Relaxed structures: Cmcm TiSi2(010) on Fm-3m Ir(110)

5 cells of TiSi2(010) on 6 of Ir(110), with [201] along [001]; the film is strained by +2.3% and −2.9% in the plane and +0.4% along its normal. The learned potential PET-MAD placed the film on the substrate, for up to three pairs of terminations. DFT then relaxed up to 6 Å on each side of the interface, with the rest of the substrate held and the rest of the film rigid, and the same atoms of each slab alone.

The interface (54 Ir, 40 Si and 20 Ti atoms), relaxed in r2SCAN+rVV10:
114
Lattice="0 7.6652 0 -8.1302 0 0 0 0 38.4" pbc="T T F"
Ir -8.125 3.831 7.001
Ir -5.415 3.831 7.001
Ir -2.705 3.831 7.001
Ir -8.125 7.664 7.001
Ir -5.415 7.664 7.001
Ir -2.705 7.664 7.001
Ir -6.771 1.916 8.2
Ir -4.061 1.916 8.2
Ir -1.351 1.916 8.2
Ir -6.771 5.748 8.2
Ir -4.061 5.748 8.2
Ir -1.351 5.748 8.2
Ir -8.129 0 9.598
Ir -5.418 0 9.598
Ir -2.708 0 9.598
Ir -8.129 3.832 9.598
Ir -5.418 3.832 9.598
Ir -2.708 3.832 9.598
Ir -6.775 1.916 10.978
Ir -4.065 1.916 10.978
Ir -1.355 1.916 10.978
Ir -6.775 5.748 10.978
Ir -4.065 5.748 10.978
Ir -1.355 5.748 10.978
Ir -5.42 0 12.298
Ir -2.71 0 12.298
Ir 0 0 12.298
Ir -5.42 3.833 12.298
Ir -2.71 3.833 12.298
Ir 0 3.833 12.298
Ir -6.774 1.915 13.649
Ir -4.073 5.749 13.648
Ir -1.346 5.747 13.65
Ir -4.054 1.915 13.684
Ir -1.366 1.916 13.683
Ir -6.774 5.747 13.679
Ir -8.123 3.832 15.037
Ir -5.414 3.835 15.042
Ir -5.427 7.662 15.038
Ir -0.004 7.658 15.042
Ir -2.717 3.853 15.063
Ir -2.702 7.641 15.064
Ir -6.777 1.913 16.283
Ir -4.065 5.778 16.349
Ir -4.035 1.913 16.387
Ir -1.384 1.915 16.385
Ir -6.774 5.746 16.402
Ir -1.35 5.715 16.353
Ir -5.336 0.068 17.782
Ir -8.023 0.173 17.833
Ir -5.527 3.647 17.833
Ir -0.08 3.758 17.776
Ir -2.866 3.902 17.79
Ir -2.554 7.589 17.789
Si -4.73 5.588 18.739
Si -0.664 5.896 18.753
Si -6.774 1.908 18.899
Si -3.706 0.342 19.713
Si -1.713 3.431 19.698
Ti -1.091 1.038 20.086
Ti -4.329 2.737 20.079
Ti -7.455 4.171 20.225
Ti -6.108 7.279 20.217
Ti -2.706 5.724 20.279
Si -7.63 0.348 22.138
Si -5.178 1.132 22.138
Si -2.709 1.888 22.093
Si -0.241 2.646 22.142
Si -5.918 3.43 22.134
Si -1.055 4.954 22.138
Si -4.365 6.488 22.134
Si -3.529 4.19 22.163
Si -6.773 5.722 22.157
Si -1.889 7.25 22.169
Ti -3.526 0.36 24.14
Ti -1.893 3.416 24.141
Ti -6.774 1.889 24.163
Ti -5.149 4.952 24.177
Ti -0.268 6.489 24.178
Si -1.083 1.122 24.748
Si -4.335 2.655 24.748
Si -7.587 4.188 24.748
Si -2.709 5.721 24.748
Si -5.961 7.254 24.748
Si -7.587 0.355 26.308
Si -2.709 1.888 26.308
Si -5.961 3.421 26.308
Si -1.083 4.954 26.308
Si -4.335 6.487 26.308
Ti -5.148 1.121 26.896
Ti -0.27 2.654 26.896
Ti -3.522 4.187 26.896
Ti -6.774 5.72 26.896
Ti -1.896 7.253 26.896
Si -3.519 0.357 28.882
Si -1.082 1.122 28.922
Si -6.771 1.89 28.882
Si -4.334 2.655 28.922
Si -1.893 3.423 28.882
Si -7.587 4.188 28.922
Si -5.146 4.956 28.882
Si -2.708 5.721 28.922
Si -0.267 6.489 28.882
Si -5.96 7.254 28.922
Ti -7.59 0.354 30.866
Ti -2.712 1.887 30.866
Ti -5.964 3.42 30.866
Ti -1.086 4.953 30.866
Ti -4.338 6.486 30.866
Si -5.151 1.121 31.477
Si -0.273 2.654 31.477
Si -3.525 4.187 31.477
Si -6.777 5.72 31.477
Si -1.899 7.253 31.477

The strained slab of Cmcm TiSi2(010) alone (40 Si and 20 Ti atoms), relaxed in r2SCAN+rVV10:
60
Lattice="0 7.6652 0 -8.1302 0 0 0 0 25.6" pbc="T T F"
Si -3.51 0.325 6.974
Si -6.762 1.858 6.974
Si -1.884 3.391 6.974
Si -5.136 4.924 6.974
Si -0.258 6.457 6.974
Ti -1.071 1.092 7.463
Ti -4.323 2.625 7.463
Ti -7.575 4.158 7.463
Ti -2.697 5.691 7.463
Ti -5.949 7.224 7.463
Si -7.575 0.325 9.415
Si -5.136 1.092 9.444
Si -2.697 1.858 9.415
Si -0.258 2.625 9.444
Si -5.949 3.391 9.415
Si -3.51 4.158 9.444
Si -1.071 4.924 9.415
Si -6.762 5.691 9.444
Si -4.323 6.457 9.415
Si -1.884 7.224 9.444
Ti -3.51 0.325 11.428
Ti -6.762 1.858 11.428
Ti -1.884 3.391 11.428
Ti -5.136 4.924 11.428
Ti -0.258 6.457 11.428
Si -1.071 1.092 12.025
Si -4.323 2.625 12.025
Si -7.575 4.158 12.025
Si -2.697 5.691 12.025
Si -5.949 7.224 12.025
Si -7.576 0.325 13.585
Si -2.698 1.858 13.585
Si -5.95 3.391 13.585
Si -1.072 4.924 13.585
Si -4.324 6.457 13.585
Ti -5.136 1.09 14.173
Ti -0.258 2.623 14.173
Ti -3.51 4.156 14.173
Ti -6.762 5.69 14.173
Ti -1.884 7.223 14.173
Si -3.508 0.327 16.16
Si -1.071 1.092 16.2
Si -6.76 1.86 16.16
Si -4.323 2.625 16.2
Si -1.882 3.393 16.16
Si -7.575 4.158 16.2
Si -5.134 4.926 16.16
Si -2.697 5.691 16.2
Si -0.256 6.459 16.16
Si -5.949 7.224 16.2
Ti -7.578 0.324 18.144
Ti -2.7 1.857 18.144
Ti -5.952 3.39 18.144
Ti -1.074 4.923 18.144
Ti -4.326 6.456 18.144
Si -5.139 1.091 18.755
Si -0.261 2.624 18.755
Si -3.514 4.157 18.755
Si -6.766 5.69 18.755
Si -1.887 7.223 18.755

The interface (54 Ir, 40 Si and 20 Ti atoms), relaxed in r2SCAN+rVV10:
114
Lattice="0 7.6652 0 -8.1302 0 0 0 0 38.4" pbc="T T F"
Ir -8.125 3.831 7.238
Ir -5.415 3.831 7.238
Ir -2.705 3.831 7.238
Ir -8.125 7.664 7.238
Ir -5.415 7.664 7.238
Ir -2.705 7.664 7.238
Ir -6.771 1.916 8.437
Ir -4.061 1.916 8.437
Ir -1.351 1.916 8.437
Ir -6.771 5.748 8.437
Ir -4.061 5.748 8.437
Ir -1.351 5.748 8.437
Ir -8.129 0 9.835
Ir -5.418 0 9.835
Ir -2.708 0 9.835
Ir -8.129 3.832 9.835
Ir -5.418 3.832 9.835
Ir -2.708 3.832 9.835
Ir -6.775 1.916 11.215
Ir -4.065 1.916 11.215
Ir -1.355 1.916 11.215
Ir -6.775 5.748 11.215
Ir -4.065 5.748 11.215
Ir -1.355 5.748 11.215
Ir -5.42 0 12.535
Ir -2.71 0 12.535
Ir 0 0 12.535
Ir -5.42 3.833 12.535
Ir -2.71 3.833 12.535
Ir 0 3.833 12.535
Ir -6.778 1.92 13.907
Ir -4.064 1.916 13.9
Ir -1.36 1.917 13.923
Ir -6.772 5.745 13.907
Ir -4.06 5.747 13.923
Ir -1.356 5.749 13.9
Ir -5.414 0.009 15.261
Ir -2.71 -0.001 15.309
Ir -5.406 3.826 15.267
Ir -2.71 3.833 15.298
Ir -0.014 3.839 15.267
Ir -0.006 7.656 15.261
Ir -6.792 1.942 16.59
Ir -1.358 1.894 16.637
Ir -6.759 5.723 16.59
Ir -4.063 5.77 16.637
Ir -4.087 1.907 16.659
Ir -1.332 5.757 16.66
Ir -5.464 0.073 17.92
Ir -0.043 3.801 17.942
Ir -5.378 3.863 17.942
Ir -8.084 7.593 17.923
Ir -2.71 3.832 18.006
Ir -2.71 0 18.078
Ti -3.847 1.964 19.479
Ti -1.58 5.698 19.479
Ti -4.834 6.661 19.949
Ti -0.595 0.999 19.951
Si -6.21 1.224 19.991
Si -1.323 3.289 20.025
Ti -6.778 3.83 19.98
Si -4.101 4.373 20.024
Si -7.351 6.434 20.001
Si -2.715 7.663 20.538
Si -4.446 0.787 21.832
Si -0.984 6.874 21.835
Si -7.596 2.295 21.893
Si -5.962 5.365 21.894
Si -2.714 3.83 21.962
Ti -1.944 1.535 22.575
Ti -5.137 3.067 22.564
Ti -0.292 4.593 22.563
Ti -3.485 6.125 22.575
Ti -6.779 7.663 22.55
Si -0.274 0.764 24.53
Si -5.967 1.531 24.549
Si -3.53 2.299 24.533
Si -6.78 3.829 24.521
Si -1.9 5.36 24.533
Si -7.593 6.128 24.549
Si -5.155 6.896 24.53
Si -1.085 3.063 24.556
Si -4.345 4.596 24.556
Si -2.715 7.662 24.559
Ti -4.341 0.764 26.54
Ti -7.593 2.297 26.54
Ti -2.715 3.83 26.54
Ti -5.967 5.363 26.54
Ti -1.089 6.896 26.54
Si -1.9 1.531 27.174
Si -5.152 3.064 27.174
Si -0.274 4.597 27.174
Si -3.526 6.13 27.174
Si -6.779 7.663 27.174
Si -0.276 0.764 28.764
Si -3.528 2.297 28.764
Si -6.78 3.83 28.764
Si -1.902 5.363 28.764
Si -5.154 6.896 28.764
Ti -5.968 1.53 29.289
Ti -1.09 3.063 29.289
Ti -4.342 4.596 29.289
Ti -7.594 6.129 29.289
Ti -2.716 7.662 29.289
Si -4.343 0.764 31.297
Si -1.896 1.531 31.327
Si -7.595 2.297 31.297
Si -5.148 3.064 31.327
Si -2.717 3.83 31.297
Si -0.27 4.597 31.327
Si -5.969 5.363 31.297
Si -3.522 6.13 31.327
Si -1.091 6.896 31.297
Si -6.774 7.663 31.327

The strained slab of Cmcm TiSi2(010) alone (40 Si and 20 Ti atoms), relaxed in r2SCAN+rVV10:
60
Lattice="0 7.6652 0 -8.1302 0 0 0 0 25.6" pbc="T T F"
Ti -0.283 0.753 7.103
Ti -3.535 2.287 7.103
Ti -6.787 3.82 7.103
Ti -1.909 5.353 7.103
Ti -5.161 6.886 7.103
Si -5.974 1.52 7.311
Si -1.096 3.053 7.311
Si -4.348 4.586 7.311
Si -7.6 6.119 7.311
Si -2.722 7.652 7.311
Si -4.347 0.753 9.028
Si -7.599 2.287 9.028
Si -2.721 3.82 9.028
Si -5.973 5.353 9.028
Si -1.095 6.886 9.028
Ti -1.908 1.52 9.72
Ti -5.16 3.053 9.72
Ti -0.282 4.586 9.72
Ti -3.534 6.119 9.72
Ti -6.787 7.652 9.72
Si -0.282 0.756 11.681
Si -5.973 1.521 11.71
Si -3.534 2.289 11.681
Si -1.095 3.054 11.71
Si -6.786 3.822 11.681
Si -4.347 4.587 11.71
Si -1.908 5.355 11.681
Si -7.599 6.12 11.71
Si -5.16 6.888 11.681
Si -2.721 7.653 11.71
Ti -4.346 0.756 13.682
Ti -7.598 2.289 13.682
Ti -2.72 3.822 13.682
Ti -5.972 5.355 13.682
Ti -1.094 6.888 13.682
Si -1.906 1.523 14.315
Si -5.158 3.056 14.315
Si -0.28 4.589 14.315
Si -3.532 6.122 14.315
Si -6.784 7.655 14.315
Si -0.281 0.756 15.905
Si -3.534 2.289 15.905
Si -6.785 3.822 15.905
Si -1.907 5.356 15.905
Si -5.16 6.889 15.905
Ti -5.973 1.522 16.43
Ti -1.095 3.055 16.43
Ti -4.347 4.588 16.43
Ti -7.599 6.121 16.43
Ti -2.721 7.654 16.43
Si -4.349 0.756 18.439
Si -7.601 2.289 18.439
Si -2.723 3.822 18.439
Si -5.975 5.356 18.439
Si -1.097 6.888 18.439
Si -1.901 1.523 18.469
Si -5.153 3.056 18.469
Si -0.275 4.589 18.469
Si -3.527 6.122 18.469
Si -6.779 7.655 18.469

The interface (54 Ir, 40 Si and 20 Ti atoms), relaxed in r2SCAN+rVV10:
114
Lattice="0 7.6652 0 -8.1302 0 0 0 0 38.4" pbc="T T F"
Ir -8.125 3.831 7.199
Ir -5.415 3.831 7.199
Ir -2.705 3.831 7.199
Ir -8.125 7.664 7.199
Ir -5.415 7.664 7.199
Ir -2.705 7.664 7.199
Ir -6.771 1.916 8.398
Ir -4.061 1.916 8.398
Ir -1.351 1.916 8.398
Ir -6.771 5.748 8.398
Ir -4.061 5.748 8.398
Ir -1.351 5.748 8.398
Ir -8.129 0 9.797
Ir -5.418 0 9.797
Ir -2.708 0 9.797
Ir -8.129 3.832 9.797
Ir -5.418 3.832 9.797
Ir -2.708 3.832 9.797
Ir -6.775 1.916 11.176
Ir -4.065 1.916 11.176
Ir -1.355 1.916 11.176
Ir -6.775 5.748 11.176
Ir -4.065 5.748 11.176
Ir -1.355 5.748 11.176
Ir -5.42 0 12.497
Ir -2.71 0 12.497
Ir 0 0 12.497
Ir -5.42 3.833 12.497
Ir -2.71 3.833 12.497
Ir 0 3.833 12.497
Ir -6.774 1.917 13.828
Ir -4.069 1.923 13.879
Ir -1.355 1.913 13.871
Ir -4.066 5.746 13.866
Ir -6.777 5.753 13.874
Ir -1.351 5.755 13.866
Ir -2.709 0.004 15.238
Ir -8.119 3.833 15.214
Ir -2.713 3.835 15.24
Ir -5.431 7.662 15.231
Ir -0.004 0 15.26
Ir -5.416 3.84 15.261
Ir -6.773 1.914 16.52
Ir -1.365 1.918 16.547
Ir -4.066 5.751 16.545
Ir -4.056 1.92 16.568
Ir -6.785 5.759 16.574
Ir -1.342 5.759 16.558
Ir -0.024 3.827 17.874
Ir -2.747 3.861 17.94
Ir -5.357 7.613 17.94
Ir -2.653 0.008 17.953
Ir -8.067 0.066 18.198
Ir -5.476 3.867 18.16
Si -6.776 1.992 18.937
Si -2.679 5.775 19.434
Si -3.912 0.601 19.835
Si -1.38 1.005 19.847
Si -1.489 3.448 19.841
Si -4.077 3.026 19.866
Si -5.089 5.398 19.929
Si -7.307 4.228 20.023
Si -0.427 6.388 20.095
Si -6.319 7.546 20.065
Ti -5.163 1.301 21.918
Ti -0.289 2.823 21.946
Ti -3.533 4.415 21.939
Ti -6.79 5.887 21.928
Ti -1.939 7.409 22.009
Si -7.61 0.535 22.509
Si -2.727 2.083 22.529
Si -5.973 3.592 22.464
Si -1.108 5.116 22.563
Si -4.362 6.683 22.555
Si -1.1 1.312 24.106
Si -4.365 2.838 24.083
Si -7.589 4.365 24.083
Si -2.734 5.901 24.132
Si -5.99 7.437 24.1
Ti -3.544 0.537 24.705
Ti -6.796 2.07 24.705
Ti -1.918 3.603 24.705
Ti -5.17 5.136 24.705
Ti -0.292 6.669 24.705
Si -7.61 0.538 26.7
Si -5.169 1.304 26.683
Si -2.732 2.071 26.7
Si -0.291 2.837 26.683
Si -5.984 3.604 26.7
Si -3.543 4.37 26.683
Si -1.106 5.137 26.7
Si -6.795 5.903 26.683
Si -4.358 6.67 26.7
Si -1.917 7.436 26.683
Ti -1.107 1.302 28.649
Ti -4.359 2.835 28.649
Ti -7.611 4.368 28.649
Ti -2.733 5.901 28.649
Ti -5.985 7.434 28.649
Si -3.545 0.535 29.335
Si -6.798 2.068 29.335
Si -1.919 3.601 29.335
Si -5.171 5.134 29.335
Si -0.293 6.667 29.335
Si -5.175 1.301 31.044
Si -0.297 2.834 31.044
Si -3.549 4.367 31.044
Si -6.801 5.9 31.044
Si -1.923 7.433 31.044
Ti -7.613 0.535 31.265
Ti -2.735 2.068 31.265
Ti -5.987 3.601 31.265
Ti -1.109 5.134 31.265
Ti -4.361 6.667 31.265

The strained slab of Cmcm TiSi2(010) alone (40 Si and 20 Ti atoms), relaxed in r2SCAN+rVV10:
60
Lattice="0 7.6652 0 -8.1302 0 0 0 0 25.6" pbc="T T F"
Si -1.095 1.304 7.037
Si -4.347 2.837 7.037
Si -7.599 4.37 7.038
Si -2.721 5.903 7.038
Si -5.973 7.436 7.037
Si -3.534 0.537 7.109
Si -6.786 2.071 7.109
Si -1.909 3.603 7.109
Si -5.161 5.136 7.11
Si -0.282 6.669 7.109
Ti -5.16 1.304 9.163
Ti -0.282 2.837 9.163
Ti -3.534 4.37 9.163
Ti -6.786 5.903 9.164
Ti -1.908 7.436 9.163
Si -7.599 0.537 9.674
Si -2.721 2.07 9.675
Si -5.973 3.603 9.675
Si -1.095 5.136 9.675
Si -4.348 6.669 9.675
Si -1.095 1.304 11.272
Si -4.347 2.837 11.272
Si -7.599 4.37 11.272
Si -2.721 5.903 11.272
Si -5.973 7.436 11.272
Ti -3.534 0.537 11.912
Ti -6.786 2.07 11.912
Ti -1.908 3.603 11.912
Ti -5.16 5.136 11.912
Ti -0.282 6.669 11.912
Si -7.6 0.538 13.907
Si -5.159 1.304 13.89
Si -2.722 2.071 13.907
Si -0.281 2.837 13.89
Si -5.974 3.604 13.907
Si -3.533 4.37 13.89
Si -1.096 5.137 13.907
Si -6.785 5.903 13.89
Si -4.348 6.67 13.907
Si -1.907 7.436 13.89
Ti -1.097 1.302 15.856
Ti -4.349 2.835 15.856
Ti -7.601 4.368 15.856
Ti -2.723 5.901 15.856
Ti -5.976 7.434 15.856
Si -3.536 0.535 16.542
Si -6.788 2.068 16.542
Si -1.91 3.601 16.542
Si -5.162 5.134 16.542
Si -0.284 6.667 16.542
Si -5.166 1.301 18.251
Si -0.287 2.834 18.251
Si -3.54 4.367 18.251
Si -6.792 5.9 18.251
Si -1.914 7.433 18.251
Ti -7.603 0.535 18.472
Ti -2.725 2.068 18.472
Ti -5.977 3.601 18.472
Ti -1.099 5.135 18.472
Ti -4.351 6.668 18.472
